Relaxed structures from a DFT study of these cases:
- (cyclopentadienyl)tris(dimethylamido)hafnium adsorbed on a full inhibitor layer of benzenethiol (bound by PhSH → C6H5* + S* + ½ H2; 2.0 per nm²) on bare W(110)
- the reaction HfCp(NMe2)3 → C11H22HfN3* + H* (by C-H scission; HfCp(NMe2)3 = (cyclopentadienyl)tris(dimethylamido)hafnium) at a full inhibitor layer of benzenethiol (bound by PhSH → C6H5* + S* + ½ H2; 2.0 per nm²) on bare W(110)
- the reaction [S]* + HfCp(NMe2)3 → NMe2* + [S]Hf(C5H5)(NMe2)2* (HfCp(NMe2)3 = (cyclopentadienyl)tris(dimethylamido)hafnium) at a full inhibitor layer of benzenethiol (bound by PhSH → C6H5* + S* + ½ H2; 2.0 per nm²) on bare W(110)
- the reaction HfCp(NMe2)3 → Hf(C5H5)(NMe2)2* + NMe2* (HfCp(NMe2)3 = (cyclopentadienyl)tris(dimethylamido)hafnium) at a full inhibitor layer of benzenethiol (bound by PhSH → C6H5* + S* + ½ H2; 2.0 per nm²) on bare W(110)
- (cyclopentadienyl)tris(dimethylamido)hafnium adsorbed on a full inhibitor layer of benzenethiol (bound by PhSH → C6H5* + S* + ½ H2; 2.0 per nm²), less one molecule per cell, on bare W(110)
- the reaction HfCp(NMe2)3 → C11H22HfN3* + H* (by C-H scission; HfCp(NMe2)3 = (cyclopentadienyl)tris(dimethylamido)hafnium) at a full inhibitor layer of benzenethiol (bound by PhSH → C6H5* + S* + ½ H2; 2.0 per nm²), less one molecule per cell, on bare W(110)

They can include metastable forms and reference structures, such as a clean host or a free molecule. Learned potentials proposed many of the starting structures, and made any amorphous part.

A slab (C29H38HfN3S3W84), relaxed in r2SCAN+rVV10 with the first 42 atoms held:
158
Lattice="12.9382 0 0 -5.9863 11.47 0 0 0 30" pbc="T T F"
W 3.862 0.273 6
W 11.586 0.819 6
W 6.373 1.365 6
W 1.159 1.912 6
W 8.883 2.458 6
W 3.669 3.004 6
W -1.545 3.55 6
W 6.179 4.096 6
W 0.965 4.643 6
W 8.69 5.189 6
W 3.476 5.735 6
W -1.738 6.281 6
W 5.986 6.827 6
W 0.772 7.374 6
W 8.497 7.92 6
W 3.283 8.466 6
W -1.931 9.012 6
W 5.793 9.558 6
W 0.579 10.104 6
W -4.635 10.651 6
W 3.09 11.197 6
W 0 0 8.235
W 7.724 0.546 8.235
W 2.51 1.092 8.235
W 10.235 1.639 8.235
W 5.021 2.185 8.235
W -0.193 2.731 8.235
W 7.531 3.277 8.235
W 2.317 3.823 8.235
W 10.042 4.37 8.235
W 4.828 4.916 8.235
W -0.386 5.462 8.235
W 7.338 6.008 8.235
W 2.124 6.554 8.235
W -3.09 7.101 8.235
W 4.635 7.647 8.235
W -0.579 8.193 8.235
W 7.145 8.739 8.235
W 1.931 9.285 8.235
W -3.283 9.832 8.235
W 4.441 10.378 8.235
W -0.772 10.924 8.235
W 8.882 2.445 10.43
W 3.686 3.001 10.432
W -1.751 6.294 10.439
W 0.564 10.101 10.443
W -4.636 10.661 10.425
W 3.859 0.279 10.482
W 11.593 0.825 10.474
W 6.379 1.342 10.487
W 1.16 1.913 10.487
W -1.544 3.547 10.489
W 6.192 4.101 10.472
W 0.972 4.645 10.472
W 8.68 5.165 10.476
W 3.481 5.747 10.482
W 5.995 6.819 10.498
W 0.783 7.368 10.471
W 8.491 7.92 10.482
W 3.276 8.471 10.503
W -1.937 9.008 10.455
W 5.784 9.56 10.493
W 3.075 11.195 10.484
W 7.709 0.489 12.613
W 2.522 1.092 12.598
W 2.399 3.771 12.629
W 10.03 4.378 12.603
W -0.477 5.512 12.639
W 7.173 8.837 12.625
W -3.277 9.833 12.646
W -0.009 0.03 12.678
W 10.239 1.63 12.657
W 7.519 3.246 12.661
W 4.845 4.84 12.675
W 2.108 6.5 12.679
W -3.117 7.015 12.701
W 4.665 7.624 12.726
W -0.604 8.213 12.658
W 1.913 9.285 12.653
W 5.013 2.125 12.764
W -0.147 2.85 12.764
W 7.373 6.051 12.828
W 4.413 10.413 12.804
W -0.763 10.918 12.787
C 12.039 1.692 14.34
S 1.001 4.709 14.343
C 6.69 4.725 14.347
C -2.451 8.186 14.32
S 2.929 7.968 14.43
S 6.413 7.6 14.461
C 10.631 1.755 14.795
C 7.417 3.533 14.806
C 5.288 4.829 14.812
C -1.066 8.07 14.818
C -3.179 9.39 14.773
C 9.963 0.498 14.923
C -0.114 0.565 14.866
C 6.655 2.321 14.863
C -2.417 10.6 14.876
C 5.202 2.343 14.957
C 4.556 3.628 14.964
C -0.332 9.262 15.003
C -0.964 10.559 14.973
C 4.735 10.738 15.006
C 6.17 10.823 15.098
H 7.135 1.417 15.238
H 3.086 0.029 15.261
H 8.945 0.458 15.3
H 0.878 0.735 15.27
H 10.254 2.624 15.323
H 8.367 3.604 15.322
H 4.924 5.733 15.287
H -0.723 7.143 15.266
H -4.131 9.291 15.28
H 3.544 3.668 15.358
H 0.675 9.216 15.406
H 4.705 1.548 15.496
H 4.257 9.884 15.473
H 6.695 9.983 15.535
H -0.463 11.343 15.529
H 9.165 5.663 15.721
H -1.464 4.289 15.952
C -3.011 5.812 16.473
C -1.791 5.104 16.581
H 7.296 5.751 16.964
H 11.587 1.41 17.279
H 9.241 0.887 17.519
H 6.112 4.55 17.476
C -3.031 6.807 17.482
C -1.066 5.649 17.667
H -3.835 7.507 17.659
C 6.825 5.305 17.839
H -0.096 5.322 18.014
H -0.666 2.795 18.146
C 11.512 2.011 18.198
C -1.831 6.707 18.219
H 6.235 6.084 18.347
C 9.187 1.53 18.411
N 10.189 2.576 18.365
H 8.184 1.956 18.463
Hf 9.835 4.562 18.688
N 7.799 4.715 18.733
H 11.777 1.351 19.039
H -1.549 7.314 19.066
H 9.328 0.871 19.282
H 6.404 3.365 19.582
C 7.119 4.145 19.887
H 6.547 4.911 20.432
H 7.831 3.697 20.582
N 10.313 4.701 20.671
H -3.421 6.646 20.776
H 11.125 2.792 20.957
C -2.883 5.924 21.399
C 10.96 3.718 21.509
H -1.956 6.407 21.749
H -1.004 4.071 21.884
H 9.432 5.737 22.287
H 10.348 3.479 22.394

A slab (C29H38HfN3S3W84), relaxed in r2SCAN+rVV10 with the first 42 atoms held:
158
Lattice="12.9382 0 0 -5.9863 11.47 0 0 0 30" pbc="T T F"
W 3.862 0.273 6
W 11.586 0.819 6
W 6.373 1.365 6
W 1.159 1.912 6
W 8.883 2.458 6
W 3.669 3.004 6
W -1.545 3.55 6
W 6.179 4.096 6
W 0.965 4.643 6
W 8.69 5.189 6
W 3.476 5.735 6
W -1.738 6.281 6
W 5.986 6.827 6
W 0.772 7.374 6
W 8.497 7.92 6
W 3.283 8.466 6
W -1.931 9.012 6
W 5.793 9.558 6
W 0.579 10.104 6
W -4.635 10.651 6
W 3.09 11.197 6
W 0 0 8.235
W 7.724 0.546 8.235
W 2.51 1.092 8.235
W 10.235 1.639 8.235
W 5.021 2.185 8.235
W -0.193 2.731 8.235
W 7.531 3.277 8.235
W 2.317 3.823 8.235
W 10.042 4.37 8.235
W 4.828 4.916 8.235
W -0.386 5.462 8.235
W 7.338 6.008 8.235
W 2.124 6.554 8.235
W -3.09 7.101 8.235
W 4.635 7.647 8.235
W -0.579 8.193 8.235
W 7.145 8.739 8.235
W 1.931 9.285 8.235
W -3.283 9.832 8.235
W 4.441 10.378 8.235
W -0.772 10.924 8.235
W 8.883 2.446 10.431
W 3.686 3.001 10.431
W -1.752 6.293 10.441
W 0.564 10.101 10.444
W -4.635 10.661 10.426
W 3.858 0.278 10.481
W 11.592 0.827 10.476
W 6.379 1.341 10.485
W 1.16 1.912 10.487
W -1.546 3.547 10.492
W 6.191 4.103 10.469
W 0.972 4.644 10.47
W 8.681 5.166 10.478
W 3.481 5.747 10.481
W 5.995 6.82 10.496
W 0.782 7.368 10.471
W 8.492 7.92 10.482
W 3.275 8.472 10.502
W -1.938 9.007 10.456
W 5.783 9.56 10.493
W 3.076 11.196 10.489
W 7.707 0.493 12.616
W 2.522 1.09 12.598
W 2.402 3.767 12.623
W 10.029 4.38 12.612
W -0.476 5.509 12.636
W 7.174 8.836 12.626
W -3.277 9.83 12.649
W -0.009 0.028 12.678
W 10.24 1.632 12.665
W 7.519 3.25 12.654
W 4.848 4.839 12.676
W 2.108 6.5 12.675
W -3.114 7.013 12.708
W 4.659 7.627 12.718
W -0.603 8.214 12.656
W 1.913 9.289 12.652
W 5.014 2.124 12.759
W -0.145 2.847 12.762
W 7.368 6.055 12.827
W 4.412 10.414 12.805
W -0.767 10.915 12.792
C 12.041 1.692 14.342
S 1.021 4.725 14.332
C 6.682 4.732 14.346
C -2.438 8.166 14.342
S 2.928 7.969 14.427
S 6.39 7.604 14.452
C 10.64 1.751 14.815
C 6.664 2.316 14.8
C 7.423 3.54 14.786
C 5.283 4.821 14.82
C -1.046 8.069 14.82
C -3.17 9.376 14.777
C -0.104 0.566 14.863
C 5.208 2.334 14.94
C -2.412 10.593 14.869
C 9.98 0.5 14.97
C 4.561 3.616 14.977
C -0.317 9.27 14.989
C -0.958 10.564 14.973
C 4.749 10.74 15.017
C 6.185 10.821 15.096
H 7.146 1.405 15.157
H -0.666 7.144 15.24
H 3.086 0.019 15.255
H 0.885 0.743 15.268
H 10.257 2.633 15.317
H 8.354 3.624 15.339
H 4.897 5.731 15.266
H -4.113 9.273 15.3
H 8.967 0.461 15.36
H 3.551 3.648 15.377
H 0.693 9.23 15.383
H 4.729 1.538 15.494
H 4.274 9.877 15.473
H 6.713 9.981 15.527
H -0.465 11.342 15.544
H -1.19 4.02 15.837
H 8.752 6.373 15.964
H -2.174 5.467 16.07
C -1.547 4.739 16.587
H -0.648 5.261 16.957
C 8.519 6.492 17.015
H 6.421 5.782 17.115
H 7.551 1.289 17.325
H 11.698 2.224 17.42
H 5.64 2.766 17.588
C 7.281 6.192 17.622
N 10.683 4.072 17.657
H -2.523 7.294 17.866
C -3.548 6.986 18.017
H 9.103 1.711 18.062
C 8.021 1.746 18.212
C -1.419 3 18.181
N 7.557 3.104 18.415
C 6.115 3.131 18.512
H -0.433 3.382 18.487
H 5.749 4.14 18.701
Hf 8.956 4.578 18.655
C 7.383 6.49 19.001
H 7.776 1.099 19.069
H 11.06 2.53 19.053
C 8.69 6.986 19.246
H 5.758 2.488 19.332
H 6.611 6.356 19.745
H 9.08 7.296 20.204
H -1.684 5.317 20.327
N 9.531 4.136 20.563
H 7.939 2.911 21.145
C -2.225 4.771 21.106
H -1.529 4.03 21.528
C 8.817 3.395 21.577
H -2.466 5.484 21.911
H 9.452 2.615 22.025
H 8.479 4.041 22.402

A slab (C29H38HfN3S3W84), relaxed in r2SCAN+rVV10 with the first 42 atoms held:
158
Lattice="12.9382 0 0 -5.9863 11.47 0 0 0 30" pbc="T T F"
W 3.862 0.273 6
W 11.586 0.819 6
W 6.373 1.365 6
W 1.159 1.912 6
W 8.883 2.458 6
W 3.669 3.004 6
W -1.545 3.55 6
W 6.179 4.096 6
W 0.965 4.643 6
W 8.69 5.189 6
W 3.476 5.735 6
W -1.738 6.281 6
W 5.986 6.827 6
W 0.772 7.374 6
W 8.497 7.92 6
W 3.283 8.466 6
W -1.931 9.012 6
W 5.793 9.558 6
W 0.579 10.104 6
W -4.635 10.651 6
W 3.09 11.197 6
W 0 0 8.235
W 7.724 0.546 8.235
W 2.51 1.092 8.235
W 10.235 1.639 8.235
W 5.021 2.185 8.235
W -0.193 2.731 8.235
W 7.531 3.277 8.235
W 2.317 3.823 8.235
W 10.042 4.37 8.235
W 4.828 4.916 8.235
W -0.386 5.462 8.235
W 7.338 6.008 8.235
W 2.124 6.554 8.235
W -3.09 7.101 8.235
W 4.635 7.647 8.235
W -0.579 8.193 8.235
W 7.145 8.739 8.235
W 1.931 9.285 8.235
W -3.283 9.832 8.235
W 4.441 10.378 8.235
W -0.772 10.924 8.235
W 8.884 2.446 10.432
W 3.689 3.001 10.43
W -1.756 6.296 10.448
W 0.563 10.1 10.442
W -4.634 10.66 10.428
W 3.86 0.276 10.484
W 11.593 0.826 10.474
W 6.379 1.343 10.484
W 1.161 1.912 10.485
W -1.545 3.545 10.493
W 6.188 4.104 10.469
W 0.974 4.647 10.465
W 8.681 5.163 10.475
W 3.48 5.749 10.483
W 5.993 6.819 10.494
W 0.779 7.368 10.473
W 8.491 7.922 10.477
W 3.273 8.471 10.505
W -1.938 9.007 10.459
W 5.782 9.559 10.491
W 3.08 11.196 10.488
W 7.711 0.495 12.613
W 2.529 1.093 12.595
W 2.395 3.772 12.615
W 10.018 4.368 12.622
W -0.442 5.503 12.638
W 7.175 8.836 12.613
W 12.925 0.022 12.678
W 10.248 1.642 12.663
W 7.524 3.256 12.652
W 4.843 4.84 12.684
W 2.103 6.499 12.693
W -3.144 7.046 12.718
W 4.65 7.629 12.72
W -0.593 8.224 12.653
W 1.918 9.292 12.652
W -3.27 9.828 12.664
W 5.021 2.13 12.766
W -0.128 2.835 12.751
W 7.36 6.06 12.816
W 4.415 10.419 12.809
W -0.765 10.916 12.793
H -2.11 5.632 13.775
C -0.866 1.692 14.345
S 1.045 4.72 14.36
C 6.693 4.737 14.35
S 6.376 7.612 14.448
S 2.931 7.972 14.44
C -2.493 8.206 14.403
C 10.672 1.784 14.809
C 6.674 2.313 14.783
C 7.436 3.542 14.78
C 5.296 4.827 14.829
C -1.076 8.086 14.802
C -3.173 9.445 14.815
C -0.098 0.551 14.863
C 5.217 2.333 14.947
C -0.308 9.281 14.914
C -2.386 10.647 14.861
C 9.978 0.545 14.956
C 4.574 3.62 14.978
C -0.929 10.596 14.959
C 4.722 10.767 15.019
H 7.155 1.4 15.14
C 6.161 10.818 15.085
H 3.132 0.096 15.222
H -0.71 7.162 15.238
H -4.166 9.422 15.245
H 8.962 0.525 15.34
H 0.902 0.698 15.257
H 10.31 2.688 15.288
H 8.379 3.618 15.316
H 4.915 5.734 15.284
H 0.706 9.221 15.295
H 3.562 3.653 15.372
H 4.746 1.542 15.516
H 4.229 9.916 15.477
H 6.672 9.958 15.496
H 8.461 6.577 15.609
H -0.422 11.346 15.557
H -2.803 5.896 16.058
C 9.305 6.555 16.294
H -0.582 4.654 16.413
H 0.994 6.628 16.545
H 7.367 7.938 16.978
H -1.389 8.772 17.253
N -3.644 7.185 17.426
C -0.67 4.755 17.501
C 0.77 6.68 17.617
H -4.41 9.124 17.62
C 8.177 8.092 17.696
H -1.643 4.341 17.786
N -0.547 6.146 17.917
H 0.844 7.723 17.93
H -2.017 10.299 17.863
H 0.11 4.126 17.953
H 1.552 6.109 18.138
C -1.315 9.486 18.088
H -0.296 9.893 18.059
H 7.806 7.936 18.71
Hf -2.076 6.955 18.94
N -1.613 8.853 19.37
H 9.737 4.063 19.491
H 7.981 6.01 20.005
C 9.931 4.943 20.087
H -2.243 10.618 20.326
C 9 5.977 20.359
C -1.534 9.79 20.462
H -0.531 10.232 20.532
H -0.885 4.679 20.708
C -1.792 5.263 20.734
C -3.302 6.934 21.176
C -1.97 6.502 21.397
H -1.757 9.302 21.41
H -3.74 7.852 21.538
H -1.219 7.023 21.971

A slab (C29H38HfN3S3W84), relaxed in r2SCAN+rVV10 with the first 42 atoms held:
158
Lattice="12.9382 0 0 -5.9863 11.47 0 0 0 30" pbc="T T F"
W 3.862 0.273 6
W 11.586 0.819 6
W 6.373 1.365 6
W 1.159 1.912 6
W 8.883 2.458 6
W 3.669 3.004 6
W -1.545 3.55 6
W 6.179 4.096 6
W 0.965 4.643 6
W 8.69 5.189 6
W 3.476 5.735 6
W -1.738 6.281 6
W 5.986 6.827 6
W 0.772 7.374 6
W 8.497 7.92 6
W 3.283 8.466 6
W -1.931 9.012 6
W 5.793 9.558 6
W 0.579 10.104 6
W -4.635 10.651 6
W 3.09 11.197 6
W 0 0 8.235
W 7.724 0.546 8.235
W 2.51 1.092 8.235
W 10.235 1.639 8.235
W 5.021 2.185 8.235
W -0.193 2.731 8.235
W 7.531 3.277 8.235
W 2.317 3.823 8.235
W 10.042 4.37 8.235
W 4.828 4.916 8.235
W -0.386 5.462 8.235
W 7.338 6.008 8.235
W 2.124 6.554 8.235
W -3.09 7.101 8.235
W 4.635 7.647 8.235
W -0.579 8.193 8.235
W 7.145 8.739 8.235
W 1.931 9.285 8.235
W -3.283 9.832 8.235
W 4.441 10.378 8.235
W -0.772 10.924 8.235
W 8.889 2.451 10.435
W 0.783 7.388 10.431
W -4.632 10.665 10.425
W 3.858 0.282 10.485
W 11.601 0.831 10.488
W 6.376 1.347 10.485
W 1.146 1.916 10.509
W 3.674 3.01 10.452
W -1.546 3.533 10.518
W 6.182 4.1 10.473
W 0.964 4.62 10.473
W 8.671 5.164 10.455
W 3.486 5.738 10.465
W -1.748 6.28 10.458
W 5.991 6.821 10.495
W 8.496 7.916 10.477
W 3.278 8.475 10.487
W -1.939 9.009 10.461
W 5.793 9.555 10.477
W 0.566 10.104 10.451
W 3.073 11.195 10.472
W 7.71 0.487 12.614
W 2.513 1.091 12.571
W 10.015 4.353 12.647
W -0.365 5.566 12.578
W 2.094 6.499 12.602
W 7.176 8.824 12.608
W 1.929 9.284 12.644
W 12.9 0.007 12.7
W 10.234 1.576 12.664
W 7.544 3.245 12.652
W 2.337 3.843 12.698
W 4.817 4.826 12.679
W -3.14 7.042 12.69
W 4.657 7.639 12.708
W -0.603 8.203 12.658
W -3.275 9.837 12.677
W 5.03 2.125 12.767
W 7.394 6.024 12.797
W 4.404 10.378 12.752
W -0.773 10.92 12.788
W -0.108 2.853 13.032
C -2.451 8.167 14.341
C 11.999 1.482 14.414
C 6.783 4.733 14.361
S 6.405 7.563 14.418
S 2.863 7.817 14.415
S -1.403 4.503 14.461
N 1.474 3.456 14.669
C 10.582 1.6 14.815
C 6.732 2.317 14.842
C 7.494 3.534 14.804
C 5.381 4.837 14.789
C -1.055 8.039 14.805
C -3.153 9.375 14.817
C 12.674 0.272 14.895
C 9.825 0.395 14.859
H 2.08 1.473 14.917
C 5.277 2.337 14.94
C 4.647 3.633 14.905
C -0.288 9.229 14.938
H 1.039 5.499 14.961
C -0.922 10.532 14.976
C -2.373 10.563 14.953
C 4.503 10.582 14.978
C 5.923 10.585 15.086
H 8.796 0.413 15.209
H 7.202 1.408 15.212
H -0.72 7.101 15.231
H 0.735 0.257 15.298
H 10.217 2.496 15.302
H 8.479 3.595 15.253
H 3.661 3.7 15.319
H 5.011 5.733 15.276
H 0.729 9.181 15.313
H -4.123 9.295 15.295
H 3.956 9.762 15.421
H -2.834 11.446 15.38
H 4.783 1.555 15.506
C 1.815 2.337 15.532
C 1.328 4.598 15.51
H 6.402 9.707 15.496
H -0.407 11.301 15.542
H 2.332 4.882 15.966
H 0.97 2.061 16.17
H 2.679 2.551 16.176
H 0.521 4.446 16.288
H 1.066 7.319 16.594
H -0.993 3.189 17.114
H 3.593 7.175 17.409
H 5.573 3.723 17.575
C 1.385 6.996 17.574
H 4.308 1.729 17.798
Hf 1.833 4.558 18.024
C 2.732 6.926 18.014
H -0.892 1.717 18.08
C -0.832 2.813 18.126
H 4.946 5.272 18.121
N 3.612 3.646 18.341
C 4.957 4.206 18.343
H 2.695 1.747 18.528
C 3.684 2.206 18.565
H -0.531 6.529 18.605
C 0.547 6.596 18.639
N 0.454 3.235 18.655
H 11.277 3.168 18.754
H 5.446 4.052 19.315
C 2.728 6.454 19.344
H 4.136 1.983 19.542
C 1.374 6.241 19.731
C 0.652 2.765 20.016
H 3.595 6.277 19.961
H 0.65 1.667 20.06
H 1.616 3.102 20.416
H -0.136 3.131 20.69
H 1.038 5.884 20.694

A slab (C29H38HfN3S3W84), relaxed in r2SCAN+rVV10 with the first 42 atoms held:
158
Lattice="12.9382 0 0 -5.9863 11.47 0 0 0 30" pbc="T T F"
W 3.862 0.273 6
W 11.586 0.819 6
W 6.373 1.365 6
W 1.159 1.912 6
W 8.883 2.458 6
W 3.669 3.004 6
W -1.545 3.55 6
W 6.179 4.096 6
W 0.965 4.643 6
W 8.69 5.189 6
W 3.476 5.735 6
W -1.738 6.281 6
W 5.986 6.827 6
W 0.772 7.374 6
W 8.497 7.92 6
W 3.283 8.466 6
W -1.931 9.012 6
W 5.793 9.558 6
W 0.579 10.104 6
W -4.635 10.651 6
W 3.09 11.197 6
W 0 0 8.235
W 7.724 0.546 8.235
W 2.51 1.092 8.235
W 10.235 1.639 8.235
W 5.021 2.185 8.235
W -0.193 2.731 8.235
W 7.531 3.277 8.235
W 2.317 3.823 8.235
W 10.042 4.37 8.235
W 4.828 4.916 8.235
W -0.386 5.462 8.235
W 7.338 6.008 8.235
W 2.124 6.554 8.235
W -3.09 7.101 8.235
W 4.635 7.647 8.235
W -0.579 8.193 8.235
W 7.145 8.739 8.235
W 1.931 9.285 8.235
W -3.283 9.832 8.235
W 4.441 10.378 8.235
W -0.772 10.924 8.235
W 8.888 2.451 10.434
W 0.783 7.387 10.431
W -4.632 10.666 10.425
W 3.859 0.283 10.486
W 11.601 0.831 10.486
W 6.375 1.347 10.486
W 1.146 1.917 10.509
W 3.674 3.01 10.455
W -1.546 3.533 10.517
W 6.181 4.1 10.474
W 0.964 4.62 10.474
W 8.67 5.164 10.454
W 3.487 5.737 10.466
W -1.747 6.28 10.459
W 5.992 6.821 10.495
W 8.497 7.917 10.476
W 3.279 8.474 10.486
W -1.939 9.009 10.461
W 5.793 9.556 10.475
W 0.566 10.104 10.451
W 3.072 11.195 10.471
W 7.711 0.484 12.615
W 2.512 1.093 12.572
W 10.014 4.353 12.644
W -0.363 5.564 12.583
W 2.096 6.497 12.6
W 7.177 8.827 12.606
W 1.931 9.281 12.644
W 12.896 0.008 12.701
W 10.233 1.577 12.657
W 7.542 3.245 12.651
W 2.339 3.844 12.7
W 4.817 4.825 12.682
W -3.139 7.043 12.691
W 4.659 7.64 12.706
W -0.602 8.203 12.657
W -3.276 9.839 12.678
W 4.405 10.376 12.75
W 5.032 2.124 12.771
W 7.395 6.026 12.795
W -0.772 10.92 12.789
W -0.107 2.852 13.038
C -2.449 8.165 14.344
C 11.988 1.483 14.419
C 6.781 4.737 14.359
S 6.41 7.567 14.415
S 2.869 7.812 14.414
S -1.412 4.504 14.462
N 1.478 3.43 14.668
C 9.806 0.398 14.836
C 10.569 1.602 14.805
C 6.72 2.323 14.844
C 7.491 3.536 14.801
C 5.385 4.847 14.801
C -1.05 8.042 14.802
C -3.152 9.37 14.821
C 12.656 0.267 14.897
H 2.078 1.441 14.862
C 4.645 3.652 14.936
C -0.286 9.238 14.926
C 5.265 2.351 14.951
H 1.152 5.489 14.987
C -0.928 10.537 14.979
C -2.377 10.559 14.963
C 4.481 10.585 14.976
C 5.898 10.584 15.089
H 8.773 0.42 15.177
H 7.187 1.413 15.216
H -0.709 7.106 15.23
H 0.718 0.243 15.296
H 10.192 2.504 15.271
H 8.47 3.596 15.26
H 3.657 3.732 15.346
H 5.013 5.755 15.264
H 0.735 9.199 15.292
H -4.127 9.29 15.29
H 3.929 9.769 15.422
H -2.842 11.44 15.391
H 4.774 1.569 15.519
C 1.841 2.296 15.5
C 1.31 4.558 15.538
H 6.373 9.705 15.501
H -0.414 11.307 15.545
H 1.008 2.002 16.144
H 2.708 2.491 16.139
H 0.356 4.425 16.148
H 2.231 4.711 16.16
H 1.158 7.455 16.465
H 11.089 2.908 17.299
C 1.254 7.153 17.497
H -0.19 2.437 17.637
H 3.428 6.701 17.624
H 4.107 2.549 18.004
H 3.976 4.303 18.016
C -1.09 2.878 18.088
Hf 1.034 4.736 18.116
C 2.465 6.745 18.115
H -0.811 7.335 18.274
H 10.147 4.918 18.387
C 0.226 7.099 18.459
C 3.715 3.401 18.577
N -0.825 4.213 18.624
N 2.277 3.282 18.768
H 2.233 1.177 18.889
H 11.521 2.189 18.877
C -2.034 4.787 19.171
C 1.957 2.061 19.481
H 4.247 3.43 19.538
C 2.18 6.421 19.462
H -1.836 5.757 19.623
H 0.893 2.004 19.706
C 0.788 6.625 19.671
H 10.477 4.13 19.939
H 2.888 6.07 20.198
H 2.507 2.004 20.43
H 0.261 6.456 20.599

A slab (C29H38HfN3S3W84), relaxed in r2SCAN+rVV10 with the first 42 atoms held:
158
Lattice="12.9382 0 0 -5.9863 11.47 0 0 0 30" pbc="T T F"
W 3.862 0.273 6
W 11.586 0.819 6
W 6.373 1.365 6
W 1.159 1.912 6
W 8.883 2.458 6
W 3.669 3.004 6
W -1.545 3.55 6
W 6.179 4.096 6
W 0.965 4.643 6
W 8.69 5.189 6
W 3.476 5.735 6
W -1.738 6.281 6
W 5.986 6.827 6
W 0.772 7.374 6
W 8.497 7.92 6
W 3.283 8.466 6
W -1.931 9.012 6
W 5.793 9.558 6
W 0.579 10.104 6
W -4.635 10.651 6
W 3.09 11.197 6
W 0 0 8.235
W 7.724 0.546 8.235
W 2.51 1.092 8.235
W 10.235 1.639 8.235
W 5.021 2.185 8.235
W -0.193 2.731 8.235
W 7.531 3.277 8.235
W 2.317 3.823 8.235
W 10.042 4.37 8.235
W 4.828 4.916 8.235
W -0.386 5.462 8.235
W 7.338 6.008 8.235
W 2.124 6.554 8.235
W -3.09 7.101 8.235
W 4.635 7.647 8.235
W -0.579 8.193 8.235
W 7.145 8.739 8.235
W 1.931 9.285 8.235
W -3.283 9.832 8.235
W 4.441 10.378 8.235
W -0.772 10.924 8.235
W 3.668 3.007 10.449
W -1.936 9.006 10.448
W 0.554 10.104 10.429
W -4.635 10.655 10.418
W 3.854 0.282 10.476
W 11.585 0.823 10.472
W 6.38 1.349 10.481
W 1.165 1.906 10.474
W 8.903 2.474 10.459
W -1.553 3.543 10.487
W 6.196 4.097 10.471
W 0.971 4.648 10.478
W 8.691 5.153 10.483
W 3.473 5.745 10.47
W -1.751 6.262 10.479
W 5.992 6.811 10.48
W 0.781 7.37 10.46
W 8.492 7.911 10.47
W 3.273 8.479 10.487
W 5.78 9.558 10.487
W 3.076 11.203 10.481
W 7.706 0.516 12.595
W 2.512 1.111 12.597
W -0.351 5.413 12.65
W -0.599 8.225 12.623
W 7.179 8.816 12.608
W 1.882 9.316 12.62
W -3.275 9.836 12.64
W 10.24 1.608 12.68
W 5.001 2.12 12.739
W -0.159 2.758 12.685
W 7.519 3.266 12.67
W 2.297 3.809 12.673
W 4.824 4.843 12.651
W 2.152 6.565 12.682
W -3.139 7.041 12.665
W 4.682 7.606 12.701
W 6.948 11.449 12.657
W 7.343 6.028 12.783
W 4.401 10.381 12.805
W -0.773 10.929 12.777
W 10.09 4.436 12.892
C 12.084 1.629 14.328
C 6.631 4.694 14.312
C -2.45 8.202 14.289
S 6.411 7.575 14.439
S 3.021 8.156 14.381
S 1.325 5.26 14.603
C -0.031 0.524 14.841
C 10.678 1.629 14.807
C 7.324 3.498 14.816
C 5.225 4.822 14.754
C -1.062 8.09 14.764
C -3.175 9.4 14.76
C -2.414 10.616 14.84
C 5.121 2.325 14.934
C 6.563 2.305 14.913
C 4.475 3.616 14.852
N 10.23 4.797 14.912
C -0.955 10.58 14.95
C 10.054 0.365 14.972
C -0.323 9.278 14.957
C 4.863 10.638 15.021
H -0.663 7.139 15.09
C 6.298 10.766 15.083
H 3.089 0.041 15.234
H 0.976 0.702 15.195
H 8.311 3.54 15.249
H 3.461 3.656 15.237
H 4.863 5.714 15.248
H 7.049 1.401 15.283
H 10.24 2.488 15.289
H -0.93 3.705 15.286
H 8.459 5.917 15.27
H 0.69 9.228 15.342
H -4.116 9.295 15.285
H 9.043 0.305 15.366
H 4.596 1.543 15.466
H 4.436 9.773 15.507
H 6.854 9.944 15.514
H -0.464 11.352 15.53
C -1.618 4.382 15.783
C 9.365 5.603 15.776
H 1.148 2.881 15.933
H -1.057 5.255 16.127
H -3.046 6.506 16.108
H -2.018 3.888 16.683
H 9.093 5.027 16.673
H 2.222 1.744 16.761
C 1.514 2.574 16.913
H 5.217 7.781 16.901
H -0.862 7.207 17.026
Hf 1.99 5.623 17.15
H 5.934 5.565 17.222
H 3.58 8.28 17.322
N 3.929 6.195 17.398
H 0.664 2.172 17.485
N 2.173 3.665 17.606
H 4.784 4.268 17.55
C 4.37 7.571 17.567
H 1.259 8.724 17.608
C 5.021 5.306 17.775
C -0.105 6.97 17.753
C 1.007 7.785 18.077
H -0.794 5.026 18.59
C -0.086 5.841 18.6
H 4.705 7.759 18.599
H 3.455 2.404 18.699
H 5.251 5.4 18.848
C 2.719 3.202 18.868
C 1.709 7.16 19.131
H 3.228 4.005 19.403
C 1.038 5.956 19.448
H 1.934 2.794 19.522
H 2.608 7.524 19.602
H 1.333 5.248 20.207
